CaLaIr4P4 (P4/mmm)

This crystal was derived from CaLaCo4P4 (P4/mmm; itself a constructed crystal) by replacing Co by Ir.

Structure relaxed by PBEsol in the program VASP. Relaxed separately: the machine-learned potential MACE-MPA-0 and MS0 (VASP).

Computing times, on virtual CPUs of a shared Intel Xeon server
Method | k-points | One run
PBEsol (VASP) | 8×8×3 | not given
r2SCAN (GPAW) | 8×8×3 | 3.9 min on 8 CPUs
MS0 (VASP) | 8×8×3 | not given
MACE-MPA-0 | n/a | under 1 s on 1 CPU
One run is the wall time to compute the 10-atom cell from scratch, at fixed geometry with those k-points, plus any analysis of its bands, orbitals and charges, which differs between methods.

In a related crystal, the density of states at E_F still moved on a denser k-mesh. The formation energy's elemental references include orthorhombic P. MS0 is the first meta-GGA “made simple”. The density of states is a broadened average over interpolated bands, and can be 20% or more from the value at the Fermi level itself.

Formation energy (eV/atom): PBEsol gives −0.896, MACE-MPA-0 gives −0.850, MS0 gives −0.744
Volume per atom (Å³): PBEsol gives 16.51, MACE-MPA-0 gives 17.38, MS0 gives 16.74
Bulk modulus (GPa): MACE-MPA-0 gives 94
Density of states at E_F (states/eV per atom): PBEsol gives 0.44, MS0 gives 0.41

It has no band gap in PBEsol.

At 0 K, MACE-MPA-0 finds no imaginary vibration in a supercell of 40 atoms.

The crystal is tetragonal (P4/mmm). Its primitive cell in extended XYZ format, in Å:
10
Lattice="3.9526 0 0 0 3.9526 0 0 0 10.5699" pbc="T T T"
P 0 0 3.8
P 0 0 6.77
P 1.976 1.976 1.154
P 1.976 1.976 9.416
Ca 0 0 0
Ir 0 1.976 2.467
Ir 0 1.976 8.103
Ir 1.976 0 2.467
Ir 1.976 0 8.103
La 1.976 1.976 5.285